Relaxed crystal structures

Ca5Au2 (C2/c), relaxed in r2SCAN:
{"group": "C2/c", "cell": {"a": 16.781, "b": 6.917, "c": 7.717, "beta": 97.73}, "sites": [["Ca", "4e", 0, 0.0744, 0.25], ["Ca", "8f", 0.0911, 0.3945, 0.921], ["Ca", "8f", 0.2178, 0.0799, 0.3162], ["Au", "8f", 0.1107, 0.2087, 0.5817]]}

Tm5Co2Au (I4/mcm), relaxed in r2SCAN:
{"group": "I4/mcm", "cell": {"a": 7.173, "c": 13.673}, "sites": [["Tm", "4c", 0, 0, 0], ["Tm", "16l", 0.1744, 0.6744, 0.1383], ["Co", "8h", 0.389, 0.889, 0], ["Au", "4a", 0, 0, 0.25]]}
